Relaxed structures from a DFT study of a free-standing 2.96 nm thick (110) film of Al (Fm-3m); 21 atomic layers

They can include metastable forms, forms that only their symmetry keeps from distorting, and reference structures, such as a clean host or a free molecule. Many lattices were held, and may come from another functional.

A film (21 Al atoms), relaxed in PBEsol:
21
Lattice="2.8202 0 0 0 3.9884 0 0 0 43.2" pbc="T T F"
Al 0.001 0.009 7.309
Al 1.414 2.002 8.659
Al 0.016 0.004 10.133
Al 1.43 1.994 11.538
Al 0.017 3.984 13.001
Al 1.417 1.99 14.442
Al 2.816 3.987 15.873
Al 1.398 2 17.305
Al 2.804 0.01 18.732
Al 1.395 2.009 20.163
Al 2.812 0.013 21.593
Al 1.408 2.006 23.026
Al 2.82 0.008 24.458
Al 1.406 2.003 25.885
Al 2.809 0.009 27.322
Al 1.395 2.004 28.758
Al 2.804 0.011 30.202
Al 1.396 2.005 31.669
Al 2.807 0.013 33.076
Al 1.399 2.009 34.55
Al 2.809 0.016 35.902

A film (21 Al atoms), relaxed in PBEsol:
21
Lattice="2.8202 0 0 0 3.9884 0 0 0 43.2" pbc="T T F"
Al 0 0 7.36
Al 1.41 1.994 8.711
Al 0 0 10.18
Al 1.41 1.994 11.582
Al 0 0 13.042
Al 1.41 1.994 14.475
Al 0 0 15.903
Al 1.41 1.994 17.329
Al 0 0 18.749
Al 1.41 1.994 20.174
Al 0 0 21.6
Al 1.41 1.994 23.026
Al 0 0 24.451
Al 1.41 1.994 25.871
Al 0 0 27.297
Al 1.41 1.994 28.725
Al 0 0 30.158
Al 1.41 1.994 31.618
Al 0 0 33.02
Al 1.41 1.994 34.489
Al 0 0 35.84

A film (21 Al atoms), relaxed in r2SCAN:
21
Lattice="2.8202 0 0 0 3.9884 0 0 0 43.2" pbc="T T F"
Al 0 0 7.534
Al 1.41 1.994 8.844
Al 0 0 10.302
Al 1.41 1.994 11.683
Al 0 0 13.116
Al 1.41 1.994 14.532
Al 0 0 15.946
Al 1.41 1.994 17.356
Al 0 0 18.766
Al 1.41 1.994 20.184
Al 0 0 21.6
Al 1.41 1.994 23.016
Al 0 0 24.434
Al 1.41 1.994 25.844
Al 0 0 27.254
Al 1.41 1.994 28.668
Al 0 0 30.084
Al 1.41 1.994 31.517
Al 0 0 32.898
Al 1.41 1.994 34.356
Al 0 0 35.666
